Triclinic SrCaZn4Al4N8 from first principles

SrCaZn4Al4N8 was built from CaMg2Al2N4 (Cm; itself a constructed crystal) by replacing 50% of the Ca by Sr in an ordered pattern, then replacing Mg by Zn.

Method
Structure relaxed by PBEsol in the program VASP. Also run on that structure: the hybrid HSE06 (VASP). Relaxed separately: the machine-learned potential SevenNet-0.

Computing times, on virtual CPUs of a shared Intel Xeon server
Method | k-points | One run
PBEsol (VASP) | 6×6×6 | 2.2 min on 16 CPUs
HSE06 (VASP) | 3×3×3 | 21 min on 16 CPUs
HSE06+BSE (VASP) | 5×5×4 | 75 min on 16 CPUs
SevenNet-0 | n/a | under 1 s on 1 CPU
One run is the wall time to compute the 18-atom cell from scratch, at fixed geometry with those k-points, plus any analysis of its bands, orbitals and charges, which differs between methods. The time of a method with +BSE in its name includes its semilocal bands and screening, but not the run whose gap it borrows.

Structure
The crystal is triclinic, P1 (No. 1), with a = 5.913 Å, b = 5.992 Å, c = 6.440 Å, α = 74.5°, β = 74.2°, γ = 85.9°. Its sites are N (0.704, 0.104, 0.795), (0.708, 0.105, 0.300), (0.214, 0.340, 0.113), (0.210, 0.336, 0.612), (0.886, 0.629, 0.869), (0.886, 0.632, 0.373), (0.418, 0.767, 0.204), (0.416, 0.765, 0.704); Zn (0.829, 0.422, 0.686), (0.833, 0.424, 0.186), (0.505, 0.165, 0.085), (0.501, 0.165, 0.582); Al (0.598, 0.789, 0.902), (0.597, 0.791, 0.404), (0.206, 0.518, 0.321), (0.205, 0.516, 0.818); Sr (0.048, 0.984, 0.992); Ca (0.023, 0.996, 0.495).

Stability
At 0 K, SevenNet-0 finds no imaginary vibration at the zone centre.

Properties
Method | Band gap (eV) | Formation energy (eV/atom) | Volume per atom (Å³) | Bulk modulus (GPa)
PBEsol | 1.81 | −0.881 | 11.75 | n/a
HSE06 | 3.10 | n/a | n/a | n/a
SevenNet-0 | n/a | −0.787 | 12.11 | 119

In PBEsol the gap is indirect; the valence edge is mainly N p and Zn d. Excitons were added by the Bethe-Salpeter equation (HSE06+BSE, in VASP), on r2SCAN bands moved rigidly to the gap of HSE06. The equation's k-mesh and limited bands can put its refractive index 5% off, or 10% near the absorption edge. HSE06's gap is often 1 to 3 eV too narrow in a wide-gap crystal, and about 1 eV in a thin film, which puts the excitons too low by as much, and an index up to 15% too high. In HSE06+BSE, the mean refractive index at 589 nm is 2.47.